Relaxed structures: amorphous Si5Te50S45

A learned potential made each cell by melting and quenching, and DFT then relaxed it at 0 K.

A cell of the glass, with its volume free (45 S, 5 Si and 50 Te atoms), relaxed in r2SCAN+rVV10:
100
Lattice="14.4688 0 0 0 14.4688 0 0 0 14.4688" pbc="T T T"
S 11.255 0.459 0.256
S 7.269 6.381 0.299
S 1.009 7.391 0.416
Te 11.688 10.745 0.523
S 7.037 2.111 0.57
Te 4.419 1.31 0.895
Te 8.227 12.493 0.881
Si 2.991 7.376 1.137
S 3.913 5.423 1.236
S 1.929 0.809 1.309
S 10.712 3.951 1.466
Te 0.446 10.815 1.771
S 8.515 9.167 1.889
Te 10.636 6.353 2.066
S 10.629 0.708 2.156
Te 14.115 3.894 2.195
Te 13.752 13.302 2.392
S 7.383 1.875 2.563
Te 14.368 6.796 2.612
Te 6.929 7.413 2.73
S 7.858 10.925 2.73
Te 11.268 9.402 2.899
Te 4.627 10.078 2.886
S 9.84 13.496 2.973
S 3.033 8.269 3.101
S 1.705 3.662 3.422
S 7.495 3.757 3.377
S 13.822 9.525 3.461
Te 2.053 1.22 3.62
Te 2.903 12.061 4.013
S 10.801 5.514 4.404
Te 5.418 4.331 4.464
Te 5.06 13.668 4.492
Te 12.118 12.602 4.552
S 6.933 8.59 5.083
Te 13.26 6.285 5.472
S 13.171 1.374 5.659
S 1.399 9.038 5.831
Te 10.593 1.367 5.891
Te 6.966 12.056 5.924
S 8.696 8.117 6.014
S 1.172 7.088 6.112
Te 9.081 5.741 6.293
Te 11.998 8.633 6.364
S 13.811 3.013 6.531
S 6.063 3.076 6.484
Te 14.229 12.331 6.529
Te 10.067 11.242 6.719
S 2.752 1.597 6.844
Te 4.53 9.2 6.892
S 3.172 4.893 7.303
S 7.415 14 7.261
S 10.554 3.11 7.417
Si 4.179 3.057 7.5
Te 2.053 10.048 8.073
Te 9.812 13.57 8.125
S 13.3 8.735 8.343
S 4.252 13.274 8.448
Te 12.992 13.842 8.499
Te 6.527 10.215 8.585
Si 3.31 0.655 8.679
Te 4.517 6.602 8.661
Te 7.38 4.874 8.873
Te 13.506 2.932 9.08
S 14.438 5.089 9.35
S 4.637 2.203 9.401
Te 12.295 6.78 9.727
Te 8.891 2.232 9.755
Te 9.893 8.53 9.792
S 1.641 0.384 10.036
Te 2.233 7.641 10.182
Te 13.443 11.415 10.206
S 1.149 2.357 10.257
Te 3.091 11.86 10.278
Te 8.286 12.173 10.491
Te 5.988 8.428 10.739
Te 8.246 6.59 10.936
S 10.933 4.854 11.065
Te 10.955 0.787 11.171
Te 2.936 5.226 11.632
S 7.447 2.001 11.696
Te 14.286 8.949 11.801
Te 4.984 13.433 11.809
S 9.903 11.763 12.207
S 5.237 5.324 12.388
Te 13.077 12.787 12.586
Te 10.483 9.367 12.725
Te 3.928 1.526 12.757
Te 2.078 10.34 12.765
Si 11.549 4.951 13.071
S 13.18 3.458 13.188
Te 9.052 0.808 13.255
Te 1.213 12.853 13.637
S 6.66 11.175 13.897
S 4.911 12.208 13.929
S 11.896 6.786 13.995
S 9.884 4.009 14.079
S 0.262 4.202 14.24
S 4.313 8.255 14.182
Si 5.256 6.333 14.286

A cell of the glass, with its volume free (45 S, 5 Si and 50 Te atoms), relaxed in r2SCAN+rVV10:
100
Lattice="14.6043 0 0 0 14.6043 0 0 0 14.6043" pbc="T T T"
S 11.945 2.138 0.02
S 4.365 12.833 0.025
Te 0.606 1.977 0.09
Te 13.123 9.298 0.295
Si 5.731 9.633 0.432
S 6.866 7.914 0.947
S 7.126 11.136 1.087
S 3.837 9.748 1.408
Te 8.297 4.205 1.515
S 13.069 7.331 1.497
Te 2.583 13.668 1.51
Te 4.513 5.406 1.901
Si 7.857 9.431 2.135
S 9.931 9.291 2.196
S 10.987 12.902 2.335
Te 8.573 1.574 2.355
S 13.003 12.434 2.378
Te 12.369 3.034 2.515
S 13.134 10.429 2.526
S 0.931 1.09 2.643
S 10.136 5.35 2.568
Te 4.322 2.813 2.846
S 13.519 0.923 3.014
S 1.567 8.156 3.166
S 4.696 6.554 4.025
S 6.984 9.485 4.1
S 7.722 13.457 4.127
Te 6.75 2.661 4.285
Te 14.264 7.128 4.379
S 1.647 11.076 4.535
Te 6.997 7.122 4.612
S 2.555 9.203 4.568
Te 3.482 12.709 4.708
Te 9.792 4.909 5.008
Te 2.262 4.626 5.097
Te 10.643 7.895 5.058
Te 12.496 3.845 5.406
Te 10.804 1.022 5.501
S 11.544 10.288 5.517
Te 5.919 0.219 5.572
Te 0.563 2.521 5.739
Te 9.433 13.114 5.73
Te 13.908 13.133 6.099
S 1.051 6.367 6.228
Te 13.758 9.987 6.339
S 4.1 1.689 6.779
Te 4.92 11.801 6.863
S 5.054 3.437 7.216
S 8.271 2.552 7.528
Te 12.291 0.339 7.705
S 1.044 13.362 7.693
S 9.589 4.079 7.812
Te 10.898 7.733 7.789
S 1.727 9.523 7.834
S 13.195 8.255 8.079
Te 5.478 8.091 8.293
Te 0.843 2.947 8.478
S 6.525 3.025 8.594
S 7.369 6.615 8.739
Te 7.863 10.5 8.816
S 3.968 12.79 8.946
Te 13.263 4.47 8.971
Te 10.362 11.761 9.091
Te 11.223 2.625 9.519
S 2.893 6.131 9.822
Te 14.519 12.646 9.888
Te 7.442 0.213 10.008
Te 1.466 10.199 10.006
S 3.784 2.221 10.076
S 4.112 7.722 10.244
S 3.744 11.316 10.274
Si 8.193 7.294 10.58
S 10.159 6.434 10.669
S 7.965 9.38 10.964
Te 9.769 13.74 10.995
Te 12.771 0.839 11.323
Te 11.682 9.981 11.374
Te 2.841 0.791 11.59
Te 0.303 2.527 11.763
Te 3.368 4.644 11.778
Te 5.747 13.727 11.915
S 9.039 3.39 12.064
S 13.152 11.65 12.089
Te 14.029 6.958 12.284
Si 9.337 5.467 12.406
S 7.428 6.478 12.409
Te 6.638 3.214 12.745
S 5.059 9.955 13.039
Te 12.49 4.756 13.13
S 3.282 6.577 13.298
S 1.56 11.026 13.526
Te 6.633 0.81 14.001
S 10.597 5.965 14.05
Te 0.826 13.623 13.955
Te 3.396 2.134 14.169
Si 3.515 10.913 14.237
Te 10.365 9.798 14.27
Te 1.147 6.697 14.453
S 10.199 1.114 14.561
Te 10.468 13.219 14.6

A cell of the glass, with its volume free (45 S, 5 Si and 50 Te atoms), relaxed in r2SCAN+rVV10:
100
Lattice="14.5829 0 0 0 14.5829 0 0 0 14.5829" pbc="T T T"
S 13.598 3.817 0.024
Te 14.499 0.125 0.06
S 6.129 13.009 0.115
Si 4.199 14.041 0.244
Te 10.668 6.392 0.303
S 0.859 9.644 0.514
Te 10.24 13.507 0.527
S 6.959 3.885 1.158
S 4.461 1.358 1.26
Te 8.54 10.032 1.268
S 13.69 12.874 1.58
Te 8.94 2.854 1.919
S 2.339 6.721 1.904
S 3.424 12.845 1.869
Te 7.048 6.424 2.041
S 5.15 9.982 2.028
Si 5.426 12.087 1.95
S 13.303 4.022 2.074
Si 1.022 8.348 2.261
S 10.735 9.268 2.261
S 11.862 13.397 2.327
S 13.643 7.771 2.647
Te 13.732 1.878 3.003
Te 9.961 5.697 3.023
S 1.609 1.95 3.087
S 5.115 5.181 3.143
S 6.788 12.893 3.386
Te 6.662 8.905 3.706
S 10.344 8.109 3.84
S 1.666 9.561 3.882
S 7.799 2.396 4.146
Te 3.598 6.675 4.146
Te 13.89 10.303 4.232
S 1.909 0.419 4.402
Te 9.638 11.94 4.516
Te 5.407 13.868 5.167
S 12.539 5.228 5.73
Te 9.454 2.777 5.818
S 2.217 3.407 5.828
Te 7.812 6.613 5.765
Te 0.597 12.396 5.837
Te 4.269 11.187 5.934
S 11.605 11.628 5.873
S 8.338 10.779 6.136
Te 14.292 6.839 6.288
Si 1.994 1.368 6.377
S 5.638 3.663 6.444
Te 12.591 13.836 6.476
S 13.227 3.562 6.743
Te 9.723 0.211 6.894
Te 5.215 6.064 6.857
S 3.812 8.791 6.981
S 3.704 0.567 7.325
Te 0.109 10.122 7.295
Te 6.483 11.897 7.449
S 0.265 1.074 7.573
Te 9.376 7.541 7.835
Te 2.327 4.469 8.033
S 11.805 2.99 8.085
S 6.2 3.029 8.252
S 14.131 6.803 8.675
Te 2.691 12.966 8.661
S 12.546 8.147 9.048
Te 7.005 9.421 8.955
Te 4.167 9.098 9.343
Te 4.048 2.725 9.537
Te 9.036 5.296 9.455
Te 9.669 0.919 9.679
Te 1.525 10.525 9.712
Te 0.601 14.434 9.864
Te 11.597 4.56 10.01
Te 11.928 11.8 10.102
Te 8.48 13.108 10.279
S 2.546 6.288 10.537
Te 5.946 14.006 10.884
S 10.724 9.876 10.986
S 0.049 3.65 11.243
Si 12.315 8.439 11.187
Te 4.482 4.881 11.352
S 6.793 3.338 11.453
Te 0.674 5.811 11.991
S 11.59 6.747 12.147
Te 7.252 7.921 12.058
S 14.044 9.239 12.082
S 12.456 13.004 12.083
Te 1.571 1.942 12.326
Te 4.048 10.451 12.311
S 9.214 1.021 12.598
Te 0.32 12.828 12.555
Te 6.916 1.426 12.802
Te 6.735 10.454 13.01
S 3.273 14.122 12.99
Te 9.841 4.043 13.689
Te 5.501 6.624 13.748
Te 12.009 2.183 13.876
Te 3.225 8.41 14.016
S 2.203 3.257 14.347
S 10.081 11.252 14.319
Te 13.515 8.233 14.381
S 4.196 2.881 14.464

A cell of the glass, with its volume free (45 S, 5 Si and 50 Te atoms), relaxed in r2SCAN+rVV10:
100
Lattice="14.6767 0 0 0 14.6767 0 0 0 14.6767" pbc="T T T"
Te 1.927 11.489 0.392
Te 1.543 1.014 0.61
S 6.022 1.761 0.589
S 11.262 5.339 0.588
Te 3.244 5.838 0.642
S 0.727 6.953 0.91
S 5.86 5.361 1.17
S 8.822 10.144 1.355
Te 12.394 11.285 1.387
Te 10.544 14.332 1.486
S 5.705 11.122 1.738
Te 0.025 4.074 1.805
Te 3.014 13.652 1.794
S 9.47 1.742 2.121
Te 6.146 8.759 2.152
S 14.632 1.698 2.392
Te 10.633 9.19 2.421
S 5.655 1.295 2.524
Te 3.432 8.373 2.611
Te 11.948 5.064 2.861
Te 7.352 12.326 3.011
Te 14.245 11.035 3.472
Te 9.107 6.048 3.649
Te 14.165 8.321 3.618
Te 5.075 4.033 3.703
Te 7.947 1.101 3.85
Te 11.452 13.626 4.066
S 5.676 13.249 4.555
S 5.304 6.294 4.765
S 3.525 7.259 4.801
Te 10.511 10.07 5.129
S 3.37 3.181 5.204
S 10.339 0.627 5.348
Te 12.044 2.691 5.273
Te 12.254 8.018 5.737
S 13.885 4.534 5.819
S 6.046 10.004 5.882
Si 6.367 12.105 6.18
Te 9.307 5.808 6.411
S 0.17 13.57 6.439
S 8.397 12.711 6.493
Te 7.866 3.128 6.63
Te 0.749 1.392 6.717
Si 4.167 2.006 6.803
S 2.46 10.271 6.828
S 2.916 0.258 6.867
S 6.11 1.239 6.952
S 12.943 13.344 7.036
Si 4.538 10.399 7.334
S 12.867 5.266 7.43
S 7.34 6.954 7.481
Te 5.453 5.491 7.735
Te 13.075 10.111 7.806
S 5.042 12.407 7.82
Te 12.472 1.743 7.904
S 1.436 7.135 8.103
S 1.59 3.305 8.263
Te 9.168 11.39 8.407
Si 2.486 8.956 8.508
S 3.527 2.915 8.677
S 13.122 3.885 8.926
S 4.576 9 8.935
S 8.366 3.534 8.979
S 12.931 8.362 9.474
Te 13.408 12.52 9.519
Si 0.295 7.825 9.785
Te 10.609 13.272 9.904
Te 6.256 4.321 10.118
S 1.464 9.537 10.282
Te 9.094 6.827 10.552
Te 6.774 13.381 10.589
Te 2.55 12.702 10.862
Te 8.031 9.32 10.983
Te 8.614 1.152 11.191
S 3.505 5.186 11.175
Te 5.465 1.121 11.263
S 13.789 1.989 11.343
S 0.291 6.327 11.311
Te 2.68 0.591 11.732
Te 10.019 3.702 12.057
Te 5.185 6.985 12.121
S 11.066 7.023 12.07
Te 10.841 10.654 12.141
Te 13.608 11.174 12.226
Te 12.328 0.448 12.39
S 7.23 11.97 12.408
S 13.839 7.365 12.719
Te 3.767 11.444 13.001
Te 3.08 3.802 13.07
S 10.79 8.526 13.381
S 8.79 0.188 13.492
Te 14.332 3.414 13.553
Te 6.966 8.826 13.562
S 3.495 7.633 13.697
Te 14.284 13.485 13.736
S 0.336 8.286 14.104
Te 11.482 3.017 14.278
S 7.227 5.217 14.332
Te 6.657 14.233 14.303
S 8.34 6.877 14.408

A cell of the glass, with its volume free (45 S, 5 Si and 50 Te atoms), relaxed in r2SCAN+rVV10:
100
Lattice="14.6005 0 0 0 14.6005 0 0 0 14.6005" pbc="T T T"
S 2.912 8.468 0.357
S 4.42 11.348 0.549
S 8.078 8.744 0.754
S 4.663 9.385 0.975
Te 9.223 11.699 1.04
Te 12.604 6.254 1.096
S 12.873 8.608 1.313
Te 10.547 14.06 1.585
S 9.326 5.412 1.735
Te 3.58 2.087 1.79
S 8.29 2.342 1.921
S 11.802 2.813 2.131
S 0.095 14.401 2.066
S 3.766 12.384 2.229
S 2.348 5.86 2.353
Te 13.412 12.38 2.516
Te 5.883 13.672 2.457
Si 9.858 3.655 2.636
S 8.71 0.567 2.848
S 0.933 11.023 2.778
Te 6.327 5.741 2.998
Te 1.736 3.656 3.167
Te 8.595 8.099 3.231
Te 10.426 10.471 3.634
Te 0.488 8.882 3.673
S 5.042 0.791 3.806
Te 3.916 6.917 3.865
Te 6.446 9.608 4.156
Si 11.999 2.809 4.258
S 10.07 3.522 4.766
S 13.567 4.042 4.991
S 6.927 4.646 5.029
S 12.612 0.955 5.13
Te 7.903 11.904 5.054
S 1.464 1.436 5.267
S 10.357 6.975 5.479
Si 14.203 2.183 5.889
Te 1.617 13.426 5.852
Te 9.457 14.581 5.956
Te 11.283 9.103 6.132
Te 14.465 9.43 6.316
Te 5.487 12.752 6.322
Te 2.592 10.473 6.393
S 1.651 4.855 6.623
Te 6.65 6.705 6.643
S 12.167 12.126 6.741
Te 3.647 3.523 6.902
Te 7.134 1.042 7.01
S 8.197 3.166 7.615
Te 14.29 13.173 7.744
Te 9.177 6.487 7.897
S 14.068 2.384 8.034
S 6.192 8.864 8.243
Te 8.209 10.131 8.158
Te 10.45 13.098 8.184
Si 0.366 4.318 8.257
Te 4.997 5.267 8.479
S 13.552 5.838 8.451
S 2.733 10.796 8.81
Te 0.885 7.508 8.976
Te 5.919 12.131 9.051
Te 9.684 2.611 9.425
S 3.173 8.957 9.58
Te 4.494 0.048 9.754
Te 1.747 0.13 9.755
Te 7.806 14.146 9.83
Te 13.143 10.162 9.993
S 1.552 4.12 10.082
S 7.695 6.508 10.084
Te 9.042 9.403 10.82
S 1.38 6.019 10.914
Te 10.919 11.473 11.143
S 8.223 3.419 11.183
S 8.749 5.384 11.41
S 11.919 6.846 11.545
Te 12.981 14.324 11.513
Te 1.125 12.665 11.606
S 4.67 3.467 11.738
S 10.794 0.981 11.98
Te 5.137 7.533 12.029
Te 13.225 5.037 12.067
Te 14.016 8.888 12.346
Te 7.99 12.641 12.306
S 3.501 1.946 12.389
Te 2.865 9.097 12.527
S 11.157 4.085 13.15
S 5.876 4.051 13.299
Te 7.868 0.504 13.534
S 11.241 2.126 13.624
S 0.441 10.646 13.558
S 1.906 13.697 13.691
Te 9.71 7.888 13.832
S 12.96 13.563 13.816
S 14.532 2.03 14.01
Te 11.717 9.875 14.045
Te 2.099 3.156 14.102
S 14.403 5.773 14.182
Te 4.568 5.927 14.233
Te 5.357 0.145 14.443
Si 0.12 14.544 14.53

A cell of the glass, with its volume free (45 S, 5 Si and 50 Te atoms), relaxed in r2SCAN+rVV10:
100
Lattice="14.6587 0 0 0 14.6587 0 0 0 14.6587" pbc="T T T"
S 5.118 11.523 0.103
Te 4.941 5.74 0.339
Te 13.329 2.351 0.391
Te 10.46 4.379 0.469
Te 0.222 4.768 0.588
Te 1.512 7.749 0.696
S 8.288 10.092 0.805
Te 11.997 11.067 1.053
Te 13.167 13.596 1.245
Te 9.222 1.983 1.314
Te 9.294 12.269 1.3
Te 6.341 13.256 1.329
Te 4.601 3.077 1.439
Te 8.587 6.109 1.72
Te 1.856 14.563 2.206
S 1.365 10.804 2.393
Te 12.851 6.083 2.709
Te 14.379 8.524 2.697
S 4.877 8.774 2.672
Te 1.761 3.973 2.754
Te 3.473 6.687 2.911
S 11.375 14.136 3.201
Te 11.196 1.847 3.293
Te 10.245 8.976 3.465
Te 0.337 12.488 3.623
S 3.228 0.563 4.034
S 7.556 3.186 4.222
Te 9.224 4.97 4.203
S 11.789 10.705 4.26
S 4.542 11.866 4.301
Te 8.028 14.637 4.445
S 11.43 7.158 4.477
Si 4.883 9.758 4.564
S 8.209 12.232 4.775
S 0.438 4.553 4.875
Te 5.403 3.954 4.957
Te 14.238 1.006 5.149
S 6.742 9.469 5.541
Te 6.252 7.045 5.577
S 5.949 0.116 5.709
S 3.253 9.363 5.926
S 1.402 12.452 5.926
S 2.044 4.008 5.966
Si 3.276 11.498 5.971
Te 2.179 1.466 6.213
S 11.593 4.053 6.577
Te 11.824 10.536 6.655
S 8.449 11.997 6.795
S 10.387 12.453 7.201
Te 12.765 0.635 7.436
S 6.453 1.082 7.428
Te 14.363 6.99 7.402
Te 5.031 3.077 7.61
S 9.896 4.207 7.736
S 4.004 12.487 7.766
S 6.642 6.601 7.937
Te 13.515 4.449 8.015
S 3.52 5.949 8.185
S 13.414 13.208 8.331
S 9.724 2.378 8.654
S 4.969 7.28 8.873
Te 1.07 1.335 9.342
S 6.326 10.316 9.444
Si 4.36 11.148 9.392
S 2.697 9.81 9.47
S 12.831 9.99 9.558
Te 1.986 5.235 9.923
Te 14.277 8.048 9.942
S 7.386 13.674 9.927
S 11.205 2.329 10.069
Te 3.919 1.323 10.277
Te 0.356 13.492 10.343
S 10.997 9.743 10.352
Te 9.822 13.513 10.483
Si 6.561 11.933 10.841
Te 6.795 2.055 11.055
S 4.487 12.339 11.176
S 8.19 6.202 11.308
S 3.155 8.849 11.25
Te 11.632 5.54 11.505
Te 6.124 4.711 11.706
Te 3.211 3.534 11.832
S 13.891 4.621 11.931
Te 12.475 12.944 12.152
Te 14.155 2.22 12.345
Te 10.22 3.036 12.251
S 7.864 11.452 12.451
S 2.166 9.91 12.713
Te 11.57 10.407 12.726
S 1.259 14.506 12.762
Te 9.734 0.01 13.015
Te 8.523 7.587 13.218
S 0.484 8.881 13.264
S 6.146 8.499 13.42
S 3.267 6.179 13.481
S 11.43 6.703 13.523
Te 6.727 0.46 13.625
Si 6.769 10.441 13.979
Te 3.927 1.233 14.195
Te 0.937 12.723 14.304
